Relaxed point defects in LiNbO3 (R-3)

Each is one defect in a periodic cell, named by the atoms that it adds and removes. Nearby atoms may have rearranged, and its site needn't be the most stable one. Unless it was free, the lattice is the bulk crystal's, which may come from another functional.

Li in place of one O atom (Li17Nb16O47, charge -3), loosely relaxed in r2SCAN:
80
Lattice="-5.2089 -9.0221 0 -10.4179 0 0 -5.2089 -3.0074 -9.479" pbc="T T T"
Nb -10.577 -9.079 -9.429
Nb -12.919 -4.609 -9.168
Nb -15.682 -9.097 -9.116
Nb -7.757 -4.354 -9.136
O -9.549 -10.481 -8.414
O -9.725 -7.42 -8.419
O -6.748 -5.869 -8.385
O -14.687 -10.492 -8.332
O -17.412 -9.245 -8.324
O -14.969 -7.509 -8.326
O -11.959 -5.964 -8.281
O -14.669 -4.85 -8.347
O -9.472 -4.667 -8.341
O -12.376 -2.987 -8.319
O -6.976 -2.865 -8.244
O -12.12 -9.262 -8.09
Li -7.938 -7.621 -7.49
Li -4.851 -3.421 -7.396
Li -10.509 -3.121 -7.382
Li -12.943 -7.594 -7.324
Li -11.048 -10.464 -7.166
Li -15.554 -6.167 -6.866
Li -13.6 -10.482 -6.761
Li -10.469 -6.08 -6.751
Li -18.21 -10.485 -6.75
O -8.609 -8.897 -5.984
O -16.295 -10.568 -5.872
O -16.595 -7.547 -5.893
O -13.724 -6.073 -5.853
O -8.577 -6.071 -5.878
O -6.09 -4.111 -5.863
O -14.012 -3.055 -5.949
O -13.92 -8.823 -5.827
O -11.418 -7.664 -5.776
O -11.314 -4.305 -5.831
O -8.873 -3.115 -5.844
Nb -13.099 -4.461 -5.062
Nb -15.687 -8.943 -5.045
Nb -7.777 -4.541 -5.03
Nb -10.239 -8.877 -4.804
Nb -7.968 -7.589 -4.521
Nb -12.984 -7.536 -4.372
Nb -10.409 -2.993 -4.412
Nb -5.25 -2.857 -4.354
O -6.836 -8.923 -3.681
O -7.118 -5.828 -3.691
O -7.001 -3.004 -3.669
O -14.761 -7.679 -3.627
O -12.291 -5.937 -3.608
O -9.391 -4.379 -3.59
O -4.123 -4.343 -3.64
O -12.138 -3.163 -3.615
O -9.743 -1.405 -3.594
O -12.073 -8.908 -3.502
O -4.453 -1.357 -3.473
O -9.555 -7.632 -3.29
Li -5.312 -6.108 -2.865
Li -7.867 -1.439 -2.705
Li -10.443 -5.999 -2.647
Li -2.567 -1.434 -2.622
Li -15.613 -9.043 -2.07
Li -12.995 -4.526 -2.097
Li -7.859 -4.523 -2.06
Li -10.284 -8.944 -1.889
O -6.017 -7.443 -1.322
O -13.984 -6.142 -1.171
O -5.925 -4.552 -1.194
O -13.726 -9.155 -1.11
O -8.363 -9.126 -1.052
O -11.128 -4.635 -1.114
O -8.67 -2.88 -1.102
O -3.395 -2.823 -1.122
O -11.35 -1.595 -1.111
O -11.344 -7.379 -1.041
O -8.809 -6.041 -1.02
O -6.167 -1.636 -1.028
Nb -13.115 -7.552 -0.288
Nb -5.042 -3.074 -0.259
Nb -10.426 -3.045 -0.318
Nb -7.686 -7.331 -0.214

Li in place of one O atom (Li17Nb16O47, charge +2, atomic moments summing to 0.7 μB), loosely relaxed in r2SCAN:
80
Lattice="-5.2089 -9.0221 0 -10.4179 0 0 -5.2089 -3.0074 -9.479" pbc="T T T"
Nb -15.648 -9.032 -9.183
Nb -7.815 -4.522 -9.152
Nb -10.437 -9.055 -9.126
Nb -13.008 -4.541 -9.065
O -14.644 -10.479 -8.454
O -12.186 -9.263 -8.381
O -17.357 -9.229 -8.371
O -14.934 -7.48 -8.36
O -9.734 -7.461 -8.35
O -6.769 -5.909 -8.365
O -7.136 -2.913 -8.393
O -9.44 -10.449 -8.313
O -11.971 -5.929 -8.299
O -14.747 -4.754 -8.314
O -9.518 -4.716 -8.335
O -12.35 -2.927 -8.307
Li -5.17 -3.136 -7.558
Li -12.995 -7.556 -7.479
Li -7.811 -7.537 -7.509
Li -10.455 -3.029 -7.491
Li -13.29 -10.512 -7.136
Li -15.583 -6.028 -6.862
Li -18.224 -10.544 -6.797
Li -10.41 -6.027 -6.83
O -8.629 -8.823 -5.887
O -11.431 -7.708 -5.881
O -16.614 -7.571 -5.876
O -13.683 -6.132 -5.858
O -8.457 -6.031 -5.879
O -6.07 -4.1 -5.874
O -16.349 -10.599 -5.829
O -13.86 -8.971 -5.835
O -11.276 -4.299 -5.845
O -14.046 -3.108 -5.802
O -8.787 -2.952 -5.848
Nb -15.629 -9.012 -5.088
Nb -13.003 -4.535 -5.068
Nb -7.809 -4.417 -5.119
Nb -10.256 -8.902 -4.973
Li -13.141 -10.486 -4.66
Nb -12.989 -7.526 -4.417
Nb -7.684 -7.409 -4.444
Nb -10.463 -2.999 -4.391
Nb -5.133 -3.031 -4.329
O -12.04 -9.047 -3.712
O -14.714 -7.713 -3.654
O -7.036 -5.821 -3.663
O -9.348 -4.366 -3.667
O -6.959 -2.99 -3.713
O -9.645 -1.415 -3.656
O -6.741 -8.848 -3.635
O -9.468 -7.67 -3.638
O -12.269 -5.958 -3.639
O -4.14 -4.452 -3.575
O -12.145 -3.206 -3.587
O -4.489 -1.399 -3.623
Li -10.405 -5.961 -2.669
Li -5.153 -6.051 -2.625
Li -2.585 -1.481 -2.648
Li -7.789 -1.514 -2.367
Li -15.601 -9.028 -2.012
Li -13.022 -4.517 -1.991
Li -7.82 -4.512 -1.994
Li -10.434 -9.096 -1.916
O -8.499 -9.145 -1.17
O -11.343 -7.356 -1.157
O -6.083 -7.325 -1.161
O -8.856 -6.134 -1.183
O -13.726 -9.15 -1.072
O -14.076 -6.153 -1.095
O -11.102 -4.606 -1.146
O -5.919 -4.596 -1.117
O -8.665 -2.832 -1.079
O -3.491 -2.83 -1.118
O -11.421 -1.622 -1.135
O -6.239 -1.615 -1.058
Nb -7.821 -7.534 -0.427
Nb -13.033 -7.544 -0.318
Nb -10.413 -3.017 -0.34
Nb -5.2 -3.04 -0.31

Li in place of one O atom (Li17Nb16O47, charge -2, atomic moments summing to 0.9 μB), loosely relaxed in r2SCAN:
80
Lattice="-5.2089 -9.0221 0 -10.4179 0 0 -5.2089 -3.0074 -9.479" pbc="T T T"
Nb -10.449 -9.006 -9.334
Nb -12.947 -4.602 -9.159
Nb -15.678 -9.078 -9.114
Nb -7.748 -4.411 -9.1
O -14.66 -10.487 -8.357
O -9.542 -10.487 -8.396
O -9.69 -7.416 -8.436
O -6.745 -5.885 -8.363
O -17.396 -9.252 -8.323
O -14.952 -7.498 -8.339
O -11.943 -5.954 -8.313
O -14.676 -4.854 -8.342
O -9.48 -4.673 -8.345
O -12.371 -2.983 -8.326
O -6.994 -2.879 -8.26
O -12.102 -9.285 -8.202
Li -7.895 -7.616 -7.437
Li -10.51 -3.122 -7.364
Li -12.933 -7.592 -7.323
Li -4.88 -3.462 -7.348
Li -11.105 -10.514 -7.189
Li -15.529 -6.208 -6.846
Li -18.204 -10.503 -6.724
Li -13.64 -10.504 -6.741
Li -10.466 -6.056 -6.729
O -8.594 -8.904 -5.99
O -16.296 -10.572 -5.867
O -16.598 -7.555 -5.884
O -13.721 -6.08 -5.856
O -8.574 -6.073 -5.879
O -6.1 -4.094 -5.868
O -14.011 -3.066 -5.944
O -13.93 -8.827 -5.832
O -11.422 -7.686 -5.807
O -11.319 -4.31 -5.83
O -8.889 -3.124 -5.845
Nb -13.098 -4.468 -5.054
Nb -15.692 -8.952 -5.032
Nb -7.784 -4.54 -5.026
Nb -10.223 -8.87 -4.819
Nb -7.979 -7.594 -4.52
Nb -12.986 -7.541 -4.377
Nb -10.417 -3.001 -4.407
Nb -5.254 -2.854 -4.362
O -6.834 -8.909 -3.651
O -7.112 -5.839 -3.698
O -7.001 -3.014 -3.657
O -14.755 -7.683 -3.609
O -12.293 -5.945 -3.607
O -9.389 -4.381 -3.584
O -4.132 -4.343 -3.633
O -12.142 -3.171 -3.605
O -9.751 -1.41 -3.588
O -12.061 -8.912 -3.52
O -4.454 -1.355 -3.479
O -9.558 -7.635 -3.288
Li -5.301 -6.063 -2.875
Li -10.446 -5.996 -2.671
Li -7.873 -1.437 -2.733
Li -2.573 -1.45 -2.647
Li -15.631 -9.016 -2.074
Li -12.993 -4.518 -2.11
Li -7.84 -4.502 -2.092
Li -10.311 -8.951 -1.939
O -6.048 -7.347 -1.258
O -5.91 -4.537 -1.171
O -13.737 -9.156 -1.102
O -13.972 -6.127 -1.126
O -11.128 -4.635 -1.107
O -8.669 -2.871 -1.109
O -3.399 -2.793 -1.117
O -11.369 -1.591 -1.089
O -6.18 -1.604 -1.053
O -8.398 -9.095 -1.029
O -11.333 -7.384 -1.043
O -8.811 -6.06 -1.037
Nb -13.079 -7.573 -0.288
Nb -7.724 -7.396 -0.281
Nb -10.416 -3.046 -0.331
Nb -5.082 -3.012 -0.312

Nb in place of one O atom (Li16Nb17O47, charge +1, atomic moments summing to 1.8 μB), loosely relaxed in r2SCAN:
80
Lattice="-5.2089 -9.0221 0 -10.4179 0 0 -5.2089 -3.0074 -9.479" pbc="T T T"
Nb -15.644 -9.022 -9.179
Nb -10.43 -9.029 -9.18
Nb -7.831 -4.496 -9.138
Nb -13.02 -4.53 -8.99
O -14.628 -10.481 -8.493
O -12.197 -9.227 -8.467
O -7.094 -2.877 -8.454
O -9.442 -10.418 -8.356
O -17.363 -9.226 -8.381
O -9.75 -7.447 -8.37
O -6.789 -5.892 -8.352
O -14.93 -7.488 -8.331
O -11.971 -5.928 -8.267
O -14.768 -4.739 -8.273
O -9.532 -4.67 -8.329
O -12.334 -2.901 -8.306
Li -5.204 -3.063 -7.588
Li -12.958 -7.587 -7.476
Li -7.861 -7.554 -7.475
Li -10.488 -2.985 -7.498
Li -13.173 -10.531 -7.329
Li -18.241 -10.486 -6.821
Li -15.603 -6.011 -6.799
Li -10.489 -6.029 -6.747
O -14.011 -3.046 -5.978
O -13.781 -9.017 -5.865
O -8.635 -8.866 -5.88
O -16.589 -7.634 -5.908
O -8.531 -6.142 -5.906
O -6.088 -4.293 -5.872
O -16.222 -10.61 -5.848
O -11.459 -7.633 -5.815
O -13.703 -6.068 -5.8
O -11.286 -4.276 -5.795
O -8.613 -3.001 -5.839
Nb -15.609 -8.971 -5.058
Nb -10.39 -9.122 -4.959
Nb -7.761 -4.672 -5.041
Nb -13.158 -4.391 -4.969
Nb -7.596 -1.534 -4.771
Nb -5.21 -2.837 -4.576
Nb -7.868 -7.637 -4.465
Nb -12.898 -7.355 -4.452
Nb -10.476 -3.069 -4.441
O -14.656 -7.729 -3.693
O -7.06 -5.98 -3.715
O -9.354 -4.412 -3.666
O -9.539 -1.477 -3.652
O -12.096 -9.015 -3.579
O -6.709 -8.941 -3.646
O -9.501 -7.696 -3.556
O -12.218 -5.899 -3.552
O -4.101 -4.393 -3.596
O -12.136 -3.127 -3.568
O -6.998 -3.086 -3.562
O -4.393 -1.395 -3.544
Li -5.172 -5.968 -2.754
Li -10.342 -6.004 -2.693
Li -2.62 -1.504 -2.653
Li -7.933 -1.527 -2.206
Li -10.397 -9.056 -1.983
Li -15.601 -9.002 -2.02
Li -13.062 -4.51 -1.994
Li -7.814 -4.413 -2.003
O -8.502 -9.14 -1.179
O -11.338 -7.36 -1.152
O -6.076 -7.311 -1.222
O -8.868 -6.097 -1.202
O -14.063 -6.136 -1.124
O -11.112 -4.586 -1.11
O -5.919 -4.564 -1.142
O -3.486 -2.816 -1.08
O -11.417 -1.61 -1.122
O -13.778 -9.15 -1.018
O -8.668 -2.836 -1.003
O -6.279 -1.588 -1.022
Nb -7.814 -7.509 -0.505
Nb -13.033 -7.537 -0.335
Nb -10.437 -3 -0.3
Nb -5.216 -3.01 -0.321

Nb in place of one O atom (Li16Nb17O47, charge +3, atomic moments summing to 1.7 μB), loosely relaxed in r2SCAN:
80
Lattice="-5.2089 -9.0221 0 -10.4179 0 0 -5.2089 -3.0074 -9.479" pbc="T T T"
Nb -15.655 -9.03 -9.187
Nb -10.443 -9.04 -9.166
Nb -7.835 -4.509 -9.166
Nb -13.037 -4.533 -9.005
O -14.648 -10.502 -8.517
O -12.214 -9.244 -8.461
O -7.108 -2.895 -8.459
O -17.363 -9.232 -8.366
O -9.768 -7.452 -8.358
O -6.79 -5.889 -8.354
O -9.468 -10.413 -8.304
O -14.94 -7.495 -8.339
O -11.983 -5.927 -8.269
O -14.773 -4.748 -8.264
O -9.525 -4.689 -8.328
O -12.374 -2.911 -8.269
Li -12.994 -7.578 -7.558
Li -10.48 -3.009 -7.567
Li -7.83 -7.531 -7.538
Li -5.243 -3.092 -7.55
Li -13.212 -10.595 -7.364
Li -18.226 -10.491 -6.829
Li -10.427 -6.056 -6.842
Li -15.617 -5.986 -6.838
O -13.788 -8.95 -5.864
O -8.628 -8.876 -5.868
O -16.615 -7.59 -5.904
O -8.521 -6.14 -5.934
O -16.224 -10.576 -5.826
O -11.419 -7.645 -5.819
O -13.654 -6.07 -5.824
O -11.246 -4.234 -5.839
O -6.072 -4.217 -5.774
O -14.083 -3.05 -5.789
O -8.63 -2.959 -5.85
Nb -15.617 -8.925 -5.078
Nb -7.805 -4.651 -5.085
Nb -12.997 -4.426 -5.063
Nb -10.363 -9.047 -5.037
Nb -12.822 -10.504 -4.826
Nb -7.834 -7.592 -4.454
Nb -12.93 -7.359 -4.43
Nb -10.435 -2.98 -4.412
Nb -5.116 -3.056 -4.262
O -6.702 -8.908 -3.656
O -14.665 -7.688 -3.687
O -7.11 -5.933 -3.71
O -9.333 -4.373 -3.698
O -9.496 -1.418 -3.662
O -12.076 -9.01 -3.628
O -9.527 -7.747 -3.618
O -12.195 -5.87 -3.61
O -4.047 -4.482 -3.573
O -12.113 -3.138 -3.6
O -6.96 -3.027 -3.601
O -4.454 -1.42 -3.601
Li -5.167 -6.088 -2.651
Li -10.371 -5.986 -2.661
Li -2.602 -1.5 -2.627
Li -7.898 -1.484 -2.211
Li -15.599 -9.031 -1.931
Li -10.428 -9.04 -1.921
Li -13.033 -4.53 -1.948
Li -7.864 -4.482 -1.921
O -8.499 -9.147 -1.211
O -11.371 -7.356 -1.163
O -6.081 -7.313 -1.222
O -8.877 -6.116 -1.226
O -5.921 -4.561 -1.158
O -14.078 -6.15 -1.103
O -11.111 -4.598 -1.128
O -3.512 -2.817 -1.113
O -11.424 -1.633 -1.148
O -13.781 -9.148 -1.012
O -8.678 -2.831 -1.022
O -6.275 -1.586 -1.027
Nb -7.824 -7.519 -0.511
Nb -13.044 -7.539 -0.305
Nb -10.438 -3.012 -0.307
Nb -5.23 -3.016 -0.307

Nb in place of one O atom (Li16Nb17O47, charge +5), loosely relaxed in r2SCAN:
80
Lattice="-5.2089 -9.0221 0 -10.4179 0 0 -5.2089 -3.0074 -9.479" pbc="T T T"
Nb -15.651 -9.03 -9.197
Nb -10.438 -9.039 -9.164
Nb -7.814 -4.505 -9.17
Nb -13.02 -4.528 -8.975
O -14.647 -10.509 -8.539
O -12.214 -9.241 -8.467
O -7.094 -2.887 -8.468
O -17.353 -9.238 -8.365
O -9.757 -7.452 -8.352
O -6.773 -5.884 -8.353
O -9.466 -10.4 -8.285
O -14.945 -7.505 -8.325
O -9.492 -4.692 -8.308
O -11.959 -5.92 -8.247
O -14.759 -4.753 -8.247
O -12.366 -2.9 -8.245
Li -13.017 -7.553 -7.674
Li -10.448 -3.019 -7.686
Li -7.814 -7.514 -7.609
Li -5.223 -3.086 -7.629
Li -13.206 -10.569 -7.405
Li -18.185 -10.501 -6.873
Li -10.417 -6.094 -6.889
Li -15.643 -5.983 -6.899
O -13.767 -9.058 -5.881
O -16.646 -7.522 -5.906
O -8.534 -6.157 -5.9
O -8.581 -2.886 -5.89
O -16.221 -10.534 -5.755
O -8.567 -8.9 -5.843
O -11.396 -7.773 -5.83
O -13.618 -6.121 -5.849
O -11.289 -4.191 -5.828
O -6.096 -4.229 -5.763
O -14.146 -3.042 -5.783
Nb -10.254 -9.089 -5.057
Nb -15.675 -8.842 -5.071
Nb -7.834 -4.623 -5.109
Nb -13.082 -4.439 -5.088
Nb -13.047 -10.471 -4.75
Nb -7.825 -7.511 -4.423
Nb -12.864 -7.351 -4.445
Nb -10.563 -3.008 -4.418
Nb -5.175 -3.082 -4.252
O -9.381 -4.346 -3.764
O -12.089 -9.08 -3.679
O -6.66 -8.856 -3.663
O -9.543 -7.799 -3.658
O -14.614 -7.7 -3.746
O -7.144 -5.87 -3.692
O -12.169 -5.864 -3.637
O -4.08 -4.508 -3.61
O -12.2 -3.147 -3.582
O -7.03 -2.983 -3.637
O -9.417 -1.476 -3.592
O -4.499 -1.45 -3.605
Li -5.124 -6.077 -2.595
Li -10.392 -5.933 -2.615
Li -2.647 -1.529 -2.576
Li -7.836 -1.524 -2.117
Li -13.027 -4.515 -1.894
Li -10.428 -9.053 -1.838
Li -15.612 -9.03 -1.792
Li -7.829 -4.49 -1.818
O -8.481 -9.148 -1.23
O -11.377 -7.351 -1.183
O -6.075 -7.302 -1.233
O -8.876 -6.123 -1.249
O -5.902 -4.547 -1.168
O -11.404 -1.639 -1.158
O -14.078 -6.155 -1.107
O -11.095 -4.593 -1.136
O -3.5 -2.81 -1.116
O -13.767 -9.159 -0.993
O -8.645 -2.849 -0.991
O -6.252 -1.573 -0.998
Nb -7.819 -7.518 -0.522
Nb -13.038 -7.538 -0.304
Nb -10.418 -3.012 -0.307
Nb -5.21 -3.015 -0.296

Nb in place of one O atom (Li16Nb17O47, charge +7), loosely relaxed in r2SCAN:
80
Lattice="-5.2089 -9.0221 0 -10.4179 0 0 -5.2089 -3.0074 -9.479" pbc="T T T"
Nb -15.646 -9.025 -9.204
Nb -7.782 -4.505 -9.17
Nb -10.436 -9.045 -9.126
Nb -13 -4.529 -8.945
O -14.657 -10.521 -8.551
O -12.212 -9.241 -8.445
O -6.745 -5.9 -8.388
O -7.095 -2.883 -8.445
O -9.448 -10.404 -8.26
O -17.339 -9.224 -8.349
O -14.937 -7.502 -8.331
O -9.729 -7.451 -8.344
O -14.755 -4.763 -8.266
O -9.44 -4.711 -8.281
O -11.941 -5.922 -8.223
O -12.365 -2.892 -8.221
Li -5.214 -3.085 -7.776
Li -13.021 -7.545 -7.733
Li -7.805 -7.512 -7.682
Li -10.43 -3.042 -7.74
Li -13.25 -10.515 -7.347
Li -15.691 -5.972 -7.006
Li -18.17 -10.439 -6.906
Li -10.408 -6.186 -6.934
O -16.654 -7.394 -5.896
O -13.586 -6.254 -5.908
O -8.616 -6.131 -5.866
O -11.294 -4.165 -5.881
O -6.228 -4.164 -5.883
O -8.695 -2.777 -5.869
O -13.767 -9.102 -5.83
O -8.521 -8.806 -5.772
O -11.353 -7.862 -5.824
O -14.226 -3.295 -5.839
O -16.33 -10.465 -5.731
Nb -15.676 -8.778 -5.151
Nb -13.031 -4.591 -5.153
Nb -8.014 -4.536 -5.172
Nb -10.107 -8.902 -4.839
Nb -12.859 -7.427 -4.474
Nb -10.713 -2.965 -4.452
Nb -8.035 -1.477 -4.52
Nb -7.695 -7.358 -4.397
Nb -5.189 -3.411 -4.391
O -4.673 -1.624 -3.993
O -14.594 -7.732 -3.756
O -7.111 -5.671 -3.751
O -9.461 -4.262 -3.79
O -12.054 -9.169 -3.709
O -6.599 -8.725 -3.672
O -12.16 -5.897 -3.718
O -7.046 -2.953 -3.719
O -9.462 -7.675 -3.564
O -4.116 -4.699 -3.634
O -12.335 -3.187 -3.644
O -9.598 -1.406 -3.543
Li -10.389 -5.887 -2.58
Li -5.05 -6.145 -2.507
Li -2.621 -1.59 -2.5
Li -7.629 -1.52 -2.006
Li -15.586 -9.032 -1.775
Li -13.029 -4.533 -1.81
Li -7.789 -4.519 -1.736
Li -10.395 -8.984 -1.444
O -8.453 -9.154 -1.238
O -11.383 -7.327 -1.185
O -6.057 -7.296 -1.211
O -8.85 -6.129 -1.245
O -11.069 -4.594 -1.163
O -5.886 -4.547 -1.154
O -11.387 -1.649 -1.193
O -14.073 -6.152 -1.08
O -3.487 -2.809 -1.138
O -13.724 -9.165 -0.997
O -8.594 -2.833 -1.004
O -6.173 -1.53 -0.92
Nb -7.802 -7.52 -0.497
Nb -13.037 -7.538 -0.285
Nb -10.379 -3.01 -0.345
Nb -5.172 -3.033 -0.282

Nb in place of one O atom (Li16Nb17O47, charge -1), loosely relaxed in r2SCAN:
80
Lattice="-5.2089 -9.0221 0 -10.4179 0 0 -5.2089 -3.0074 -9.479" pbc="T T T"
Nb -15.644 -9.017 -9.181
Nb -10.431 -9.044 -9.153
Nb -7.827 -4.504 -9.148
Nb -13.008 -4.52 -8.994
O -14.644 -10.49 -8.502
O -17.357 -9.212 -8.376
O -12.2 -9.244 -8.444
O -14.921 -7.464 -8.371
O -9.727 -7.458 -8.372
O -6.779 -5.9 -8.38
O -7.107 -2.886 -8.441
O -9.432 -10.436 -8.348
O -11.971 -5.932 -8.28
O -14.768 -4.721 -8.307
O -9.521 -4.689 -8.328
O -12.321 -2.9 -8.303
Li -12.988 -7.531 -7.454
Li -5.175 -3.102 -7.503
Li -7.839 -7.53 -7.402
Li -10.458 -2.996 -7.387
Li -13.238 -10.566 -7.293
Li -15.614 -6.005 -6.775
Li -18.279 -10.503 -6.69
Li -10.413 -5.973 -6.684
O -13.872 -9.013 -5.973
O -16.609 -7.601 -5.958
O -8.655 -8.795 -5.881
O -11.384 -7.541 -5.89
O -13.77 -6.132 -5.911
O -8.5 -6.04 -5.863
O -6.017 -4.334 -5.907
O -13.983 -3.116 -5.884
O -8.708 -2.993 -5.883
O -16.315 -10.608 -5.836
O -11.308 -4.296 -5.798
Nb -15.697 -8.957 -5.068
Nb -13.141 -4.625 -4.955
Nb -7.677 -4.488 -5.019
Nb -10.475 -8.992 -4.912
Nb -12.747 -10.464 -4.777
Nb -12.955 -7.645 -4.562
Nb -5.155 -2.801 -4.553
Nb -7.937 -7.526 -4.49
Nb -10.494 -3.063 -4.427
O -6.774 -8.891 -3.674
O -14.728 -7.785 -3.694
O -12.267 -5.994 -3.653
O -7.053 -5.938 -3.694
O -9.551 -1.467 -3.672
O -4.139 -4.456 -3.611
O -9.36 -4.373 -3.635
O -4.317 -1.386 -3.601
O -9.52 -7.642 -3.488
O -12.117 -3.174 -3.516
O -6.924 -3.114 -3.497
O -11.997 -9.029 -3.349
Li -5.176 -6.015 -2.826
Li -10.464 -5.987 -2.748
Li -2.574 -1.479 -2.729
Li -7.798 -1.514 -2.233
Li -15.558 -9.001 -2.104
Li -13.058 -4.525 -2.075
Li -7.804 -4.472 -2.084
Li -10.426 -9.05 -2.025
O -8.506 -9.144 -1.175
O -6.067 -7.331 -1.195
O -8.847 -6.09 -1.183
O -11.332 -7.325 -1.131
O -14.067 -6.141 -1.106
O -11.113 -4.585 -1.125
O -5.927 -4.586 -1.109
O -3.488 -2.825 -1.084
O -11.408 -1.596 -1.132
O -13.75 -9.149 -1.018
O -8.651 -2.821 -1.023
O -6.245 -1.584 -0.997
Nb -7.814 -7.515 -0.497
Nb -13.027 -7.531 -0.324
Nb -10.417 -2.995 -0.332
Nb -5.21 -3.031 -0.309

Nb in place of one O atom (Li16Nb17O47, charge -3), loosely relaxed in r2SCAN:
80
Lattice="-5.2089 -9.0221 0 -10.4179 0 0 -5.2089 -3.0074 -9.479" pbc="T T T"
Nb -15.611 -9.01 -9.185
Nb -10.407 -9.031 -9.166
Nb -7.801 -4.485 -9.121
Nb -12.987 -4.51 -8.979
O -14.606 -10.481 -8.51
O -12.187 -9.198 -8.503
O -9.42 -10.437 -8.372
O -17.334 -9.195 -8.394
O -14.905 -7.441 -8.397
O -9.715 -7.449 -8.371
O -6.743 -5.893 -8.367
O -7.07 -2.851 -8.444
O -11.957 -5.931 -8.276
O -14.754 -4.692 -8.324
O -9.513 -4.652 -8.333
O -12.291 -2.88 -8.31
Li -13.022 -7.541 -7.456
Li -5.188 -3.106 -7.521
Li -10.442 -2.943 -7.356
Li -13.129 -10.479 -7.305
Li -7.793 -7.609 -7.339
Li -15.673 -6.078 -6.73
Li -18.252 -10.576 -6.59
Li -10.474 -6.032 -6.622
O -13.877 -8.961 -6.209
O -13.817 -6.13 -5.97
O -8.634 -8.852 -5.876
O -16.602 -7.629 -5.872
O -8.54 -6.072 -5.928
O -6.122 -4.27 -5.949
O -14.004 -3.146 -5.891
O -8.714 -2.982 -5.86
O -16.284 -10.646 -5.803
O -11.354 -7.544 -5.838
O -11.346 -4.316 -5.799
Nb -7.778 -4.575 -5.068
Nb -10.435 -9.131 -4.883
Nb -15.509 -9.003 -4.938
Nb -13.179 -4.724 -4.874
Nb -12.966 -10.344 -4.758
Nb -12.985 -7.701 -4.66
Nb -5.185 -2.756 -4.666
Nb -7.827 -7.641 -4.483
Nb -10.572 -3.077 -4.451
O -7.09 -5.92 -3.704
O -9.387 -4.386 -3.657
O -6.989 -3.049 -3.66
O -6.789 -8.953 -3.573
O -14.781 -7.629 -3.645
O -12.256 -5.938 -3.614
O -4.166 -4.418 -3.602
O -9.459 -7.647 -3.526
O -12.157 -3.158 -3.483
O -9.623 -1.489 -3.549
O -12.018 -9.021 -3.362
O -4.425 -1.404 -3.443
Li -5.203 -5.998 -2.896
Li -10.459 -6.055 -2.83
Li -2.639 -1.495 -2.706
Li -7.822 -4.462 -2.157
Li -7.719 -1.524 -2.236
Li -10.398 -9.071 -2.076
Li -15.564 -8.983 -2.089
Li -13.041 -4.502 -2.07
O -8.511 -9.149 -1.152
O -6.045 -7.324 -1.204
O -8.833 -6.077 -1.19
O -11.3 -7.323 -1.133
O -14.035 -6.11 -1.096
O -11.097 -4.57 -1.127
O -5.91 -4.555 -1.125
O -11.401 -1.571 -1.099
O -13.73 -9.14 -1.017
O -8.623 -2.816 -1.018
O -3.447 -2.844 -1.043
O -6.23 -1.574 -0.984
Nb -7.796 -7.513 -0.516
Nb -13.002 -7.519 -0.338
Nb -10.401 -2.985 -0.336
Nb -5.183 -3.017 -0.302

Nb in place of one O atom (Li16Nb17O47, charge +2, atomic moments summing to 0.8 μB), loosely relaxed in r2SCAN:
80
Lattice="-5.2089 -9.0221 0 -10.4179 0 0 -5.2089 -3.0074 -9.479" pbc="T T T"
Nb -15.649 -9.03 -9.178
Nb -10.442 -9.039 -9.17
Nb -7.833 -4.508 -9.16
Nb -13.034 -4.53 -9.003
O -14.64 -10.502 -8.512
O -12.21 -9.246 -8.466
O -7.097 -2.893 -8.469
O -17.363 -9.228 -8.37
O -9.767 -7.45 -8.366
O -6.79 -5.89 -8.351
O -9.46 -10.419 -8.331
O -14.932 -7.492 -8.338
O -11.984 -5.929 -8.274
O -14.771 -4.744 -8.267
O -9.529 -4.684 -8.335
O -12.36 -2.908 -8.282
Li -12.987 -7.589 -7.516
Li -7.839 -7.542 -7.508
Li -5.234 -3.079 -7.514
Li -10.479 -3.007 -7.537
Li -13.193 -10.603 -7.357
Li -18.239 -10.483 -6.819
Li -10.445 -6.068 -6.817
Li -15.607 -5.978 -6.812
O -13.793 -8.951 -5.854
O -8.641 -8.889 -5.899
O -16.604 -7.59 -5.919
O -8.554 -6.148 -5.935
O -14.044 -3.067 -5.855
O -8.609 -2.976 -5.857
O -16.198 -10.573 -5.844
O -11.436 -7.641 -5.812
O -13.666 -6.06 -5.805
O -11.238 -4.242 -5.846
O -6.069 -4.219 -5.798
Nb -15.631 -8.91 -5.063
Nb -7.799 -4.681 -5.066
Nb -10.418 -9.08 -4.976
Nb -12.995 -4.408 -5.047
Nb -12.815 -10.496 -4.821
Nb -7.92 -7.653 -4.482
Nb -12.922 -7.353 -4.426
Nb -10.403 -2.976 -4.435
Nb -5.14 -3.032 -4.332
O -6.728 -8.926 -3.665
O -14.674 -7.681 -3.678
O -7.1 -5.972 -3.743
O -9.323 -4.374 -3.681
O -12.112 -9.008 -3.579
O -12.188 -5.879 -3.586
O -4.026 -4.428 -3.57
O -12.084 -3.132 -3.607
O -6.959 -3.043 -3.594
O -9.517 -1.414 -3.636
O -4.432 -1.42 -3.596
O -9.555 -7.71 -3.545
Li -5.181 -6.077 -2.692
Li -10.359 -5.983 -2.666
Li -2.598 -1.505 -2.647
Li -7.909 -1.482 -2.221
Li -15.596 -9.032 -1.974
Li -13.03 -4.526 -1.972
Li -7.861 -4.473 -1.961
Li -10.424 -9.028 -1.945
O -8.502 -9.148 -1.204
O -6.078 -7.315 -1.227
O -8.869 -6.103 -1.211
O -5.924 -4.563 -1.158
O -11.361 -7.351 -1.148
O -14.074 -6.143 -1.112
O -11.111 -4.596 -1.119
O -3.503 -2.82 -1.104
O -11.422 -1.632 -1.141
O -13.781 -9.147 -1.012
O -8.676 -2.828 -1.02
O -6.274 -1.584 -1.028
Nb -7.819 -7.519 -0.517
Nb -13.045 -7.535 -0.312
Nb -10.436 -3.01 -0.303
Nb -5.228 -3.015 -0.315
